Relaxed surfaces of MoMg3N4 (C2/m)

Miller indices refer to the conventional cell with roughly a = 10.1 Å, b = 3.0 Å, c = 5.3 Å, beta = 100.2°. A slab's termination, or an adsorbate's site, needn't be the most stable one. Unless it was free, the lattice is the bulk crystal's, which may come from another functional.

A (31-1) slab (15 Mg, 5 Mo and 20 N atoms), relaxed in r2SCAN with the first 8 atoms held:
40
Lattice="6.0892 0 0 2.9496 6.0623 0 0 0 23.41" pbc="T T F"
N 6.045 0.048 11.62
N 3.164 0.078 11.714
Mg 1.52 1.508 11.705
Mo 4.564 1.508 11.705
N 5.965 2.937 11.696
Mg 7.524 4.511 11.698
Mg 4.555 4.566 11.712
N 3.084 2.967 11.79
N 3.132 3.199 7.147
N 5.784 5.931 7.128
Mg 4.381 1.483 7.208
Mg 1.489 1.532 7.321
N 6.001 3.067 7.29
Mg 7.591 4.537 7.295
N 5.979 0.089 7.461
Mo 4.709 4.341 7.491
Mo 5.934 0.124 9.319
N 4.528 4.515 9.369
N 1.425 1.407 9.478
Mg 2.98 3.006 9.546
N 7.685 4.622 9.513
Mg 5.949 6.058 9.546
N 4.573 1.466 9.571
Mg 6.16 3.042 9.586
N 4.555 1.549 13.839
Mg 5.919 6.036 13.824
Mg 0.06 0.009 13.864
N 1.615 1.608 13.932
Mg 6.13 3.02 13.864
N 4.394 4.455 13.897
N 7.551 4.562 14.041
Mo 3.195 2.891 14.091
N 3.15 2.927 15.949
Mo 7.369 4.736 15.919
Mg 1.551 1.484 16.089
Mg 4.488 4.54 16.115
N 6.077 6.01 16.12
Mg 4.748 1.532 16.202
N 6.295 3.147 16.282
N 8.947 5.878 16.263
